Relaxed structures: C2/m Ta2Te3(20-1) on Fm-3m NaBr(110)

4 cells of Ta2Te3(20-1) on 6 of NaBr(110), with [010] along [1-1-2]; the film is strained by +2.5% and −0.7% in the plane and −0.9% along its normal. The learned potential PET-MAD placed the film on the substrate, for up to three pairs of terminations. DFT then relaxed up to 6 Å on each side of the interface, with the rest of the substrate held and the rest of the film rigid, and the same atoms of each slab alone.

The interface (54 Br, 54 Na, 32 Ta and 48 Te atoms), relaxed in r2SCAN+rVV10:
188
Lattice="4.165 5.8901 0 -16.6598 11.7803 0 0 0 44.8" pbc="T T F"
Br -4.158 2.943 6.624
Br 0.007 2.943 6.624
Br -12.488 8.834 6.624
Br -8.323 8.834 6.624
Br -4.158 8.834 6.624
Br -12.488 14.724 6.624
Na -4.169 5.89 6.852
Na -0.004 5.89 6.852
Na 4.161 5.89 6.852
Na -12.499 11.78 6.852
Na -8.334 11.78 6.852
Na -4.169 11.78 6.852
Na -2.075 2.946 8.656
Na -10.405 8.836 8.656
Na -6.24 8.836 8.656
Na -2.075 8.836 8.656
Na -14.57 14.726 8.656
Na -10.405 14.726 8.656
Br -6.249 5.889 8.784
Br -2.084 5.889 8.784
Br 2.081 5.889 8.784
Br -14.579 11.779 8.784
Br -10.414 11.779 8.784
Br -6.249 11.779 8.784
Br -4.164 2.944 10.817
Br 0.001 2.944 10.817
Br -12.494 8.834 10.817
Br -8.329 8.834 10.817
Br -4.164 8.834 10.817
Br -12.494 14.724 10.817
Na -4.168 5.889 10.868
Na -0.003 5.889 10.868
Na 4.162 5.889 10.868
Na -12.498 11.779 10.868
Na -8.333 11.78 10.868
Na -4.168 11.78 10.868
Na -2.083 2.945 12.92
Na 2.083 2.945 12.92
Br -6.247 5.89 12.92
Br -2.083 5.89 12.92
Br 2.083 5.89 12.92
Na -10.412 8.835 12.92
Na -6.247 8.835 12.92
Na -2.083 8.835 12.92
Br -14.577 11.78 12.92
Br -10.412 11.78 12.92
Br -6.247 11.78 12.92
Na -10.412 14.725 12.92
Na 0 0 15.003
Br -4.165 2.945 15.003
Br 0 2.945 15.003
Na -8.33 5.89 15.003
Na -4.165 5.89 15.003
Na 0 5.89 15.003
Br -12.495 8.835 15.003
Br -8.33 8.835 15.003
Br -4.165 8.835 15.003
Na -12.495 11.78 15.003
Na -8.33 11.78 15.003
Br -12.495 14.725 15.003
Na -2.083 2.945 17.085
Na 2.083 2.945 17.085
Br -6.247 5.89 17.085
Br -2.083 5.89 17.085
Br 2.083 5.89 17.085
Na -10.412 8.835 17.085
Na -6.247 8.835 17.085
Na -2.083 8.835 17.085
Br -14.577 11.78 17.085
Br -10.412 11.78 17.085
Br -6.247 11.78 17.085
Na -10.412 14.725 17.085
Na -4.156 5.895 19.127
Na 0.013 5.907 19.13
Na 4.158 5.878 19.15
Na -4.183 11.775 19.132
Br 0.001 2.943 19.157
Br -4.156 2.96 19.153
Br -8.335 8.837 19.173
Br -4.167 8.832 19.161
Na -12.494 11.772 19.152
Na -8.336 11.79 19.156
Br -12.504 14.718 19.17
Br -8.333 14.726 19.169
Br -6.265 5.898 21.198
Br -2.033 5.904 21.213
Br 2.056 5.906 21.243
Br -6.257 11.767 21.249
Na -2.036 2.952 21.279
Na 2.018 2.966 21.296
Na -10.379 8.813 21.321
Na -6.267 8.841 21.298
Na -2.069 8.844 21.28
Br -14.589 11.789 21.25
Br -10.413 11.759 21.272
Na -10.442 14.72 21.307
Na -4.152 5.908 23.043
Na -0.029 0.047 23.193
Br -4.099 2.961 23.237
Na -8.323 5.898 23.182
Na -12.505 11.794 23.179
Br -8.325 14.623 23.244
Na -0.007 5.888 23.276
Br -4.176 8.874 23.27
Na -8.326 11.726 23.266
Br -12.601 14.821 23.272
Br -0.025 2.946 23.389
Br -8.289 8.796 23.392
Te -3.927 6.104 26.189
Te -1.872 9.026 26.189
Te -13.315 10.539 26.191
Te -11.17 13.422 26.181
Te 1.554 2.221 26.862
Te -2.342 2.759 26.85
Te 3.632 5.175 26.854
Te -0.147 5.636 26.865
Te -7.831 6.637 26.856
Te -5.753 9.585 26.862
Te -9.641 10.135 26.869
Te -7.429 12.978 26.878
Ta -5.692 5.112 28.142
Ta -10.896 15.415 28.118
Ta -3.608 8.069 28.15
Ta -12.956 12.514 28.154
Ta -2.562 5.211 28.415
Ta -0.577 8.051 28.421
Ta -12.031 9.501 28.407
Ta -9.839 12.601 28.454
Ta -0.23 3.346 28.706
Ta 1.975 6.47 28.715
Ta -9.482 7.939 28.717
Ta -7.526 10.71 28.725
Ta -6.491 7.896 28.969
Ta -4.392 10.839 28.961
Ta -15.856 12.323 28.974
Ta -13.756 15.257 28.96
Te -0.443 5.837 30.249
Te -4.347 6.372 30.227
Te -2.273 9.332 30.241
Te -13.717 10.803 30.212
Te -11.635 13.768 30.247
Te -2.629 2.964 30.259
Te -9.929 10.328 30.266
Te -7.719 13.201 30.272
Te 1.157 2.5 30.941
Te 3.24 5.445 30.941
Te -8.214 6.918 30.941
Te -6.131 9.863 30.941
Te -4.629 4.344 33.366
Te -2.546 7.289 33.366
Te -11.918 11.706 33.366
Te -9.835 14.652 33.366
Te -0.884 3.896 34.055
Te 1.199 6.841 34.055
Te -10.255 8.314 34.055
Te -8.173 11.259 34.055
Te -6.431 7.828 34.165
Te -4.348 10.773 34.165
Te -15.802 12.245 34.165
Te -13.719 15.19 34.165
Ta -4.325 6.333 35.311
Ta -2.243 9.278 35.311
Ta -13.696 10.751 35.311
Ta -11.614 13.696 35.311
Ta -3.288 3.387 35.586
Ta -1.205 6.332 35.586
Ta -10.576 10.749 35.586
Ta -8.494 13.694 35.586
Ta -0.903 1.7 35.94
Ta 1.179 4.645 35.94
Ta -8.192 9.063 35.94
Ta -6.109 12.008 35.94
Ta -7.148 6.123 36.28
Ta -5.065 9.068 36.28
Ta -14.436 13.485 36.28
Ta -12.354 16.43 36.28
Te -5.025 4.623 37.429
Te -2.942 7.568 37.429
Te -12.314 11.986 37.429
Te -10.231 14.931 37.429
Te -1.222 4.135 37.465
Te 0.86 7.08 37.465
Te -10.593 8.552 37.465
Te -8.511 11.498 37.465
Te 0.408 0.776 38.208
Te 2.49 3.721 38.208
Te -6.881 8.139 38.208
Te -4.798 11.084 38.208

The strained slab of C2/m Ta2Te3(20-1) alone (32 Ta and 48 Te atoms), relaxed in r2SCAN+rVV10:
80
Lattice="4.165 5.8901 0 -16.6598 11.7803 0 0 0 25.6" pbc="T T F"
Te -3.943 6.096 6.795
Te -1.855 9.044 6.79
Te -13.312 10.51 6.79
Te -11.229 13.462 6.794
Te 1.525 2.238 7.516
Te -2.248 2.69 7.518
Te 3.596 5.184 7.524
Te -0.273 5.713 7.506
Te -7.855 6.66 7.523
Te -5.768 9.595 7.516
Te -9.644 10.13 7.506
Te -7.453 12.999 7.518
Ta -5.697 5.122 8.755
Ta -3.614 8.081 8.766
Ta -12.993 12.488 8.765
Ta -10.898 15.438 8.755
Ta -2.684 5.101 9.052
Ta -0.503 8.192 9.056
Ta -12.058 9.521 9.056
Ta -9.87 12.607 9.051
Ta -0.145 3.521 9.367
Ta 1.833 6.325 9.372
Ta -9.518 7.941 9.372
Ta -7.534 10.74 9.367
Ta -6.5 7.914 9.625
Ta -4.415 10.845 9.615
Ta -15.862 12.326 9.616
Ta -13.793 15.269 9.626
Te -2.557 2.91 10.91
Te -0.575 5.926 10.898
Te -4.368 6.397 10.854
Te -2.291 9.348 10.862
Te -9.945 10.344 10.898
Te -13.746 10.818 10.861
Te -7.763 13.218 10.909
Te -11.656 13.759 10.853
Te 1.135 2.512 11.591
Te 3.217 5.457 11.591
Te -8.236 6.929 11.591
Te -6.154 9.874 11.591
Te -4.652 4.356 14.015
Te -2.569 7.301 14.015
Te -11.94 11.718 14.015
Te -9.858 14.663 14.015
Te -0.907 3.908 14.704
Te 1.176 6.853 14.704
Te -10.278 8.326 14.704
Te -8.195 11.271 14.704
Te -6.453 7.839 14.815
Te -4.371 10.784 14.815
Te -15.825 12.257 14.815
Te -13.742 15.202 14.815
Ta -4.348 6.345 15.96
Ta -2.265 9.29 15.96
Ta -13.719 10.763 15.96
Ta -11.636 13.708 15.96
Ta -3.31 3.398 16.236
Ta -1.228 6.343 16.236
Ta -10.599 10.761 16.236
Ta -8.517 13.706 16.236
Ta -0.926 1.712 16.59
Ta 1.157 4.657 16.59
Ta -8.215 9.075 16.59
Ta -6.132 12.02 16.59
Ta -7.17 6.134 16.929
Ta -5.088 9.079 16.929
Ta -14.459 13.497 16.929
Ta -12.377 16.442 16.929
Te -1.245 4.147 18.114
Te -5.048 4.635 18.078
Te 0.838 7.092 18.114
Te -2.965 7.58 18.078
Te -10.616 8.564 18.114
Te -8.534 11.509 18.114
Te -12.336 11.998 18.078
Te -10.254 14.943 18.078
Te 0.385 0.788 18.857
Te 2.468 3.733 18.857
Te -6.904 8.151 18.857
Te -4.821 11.096 18.857
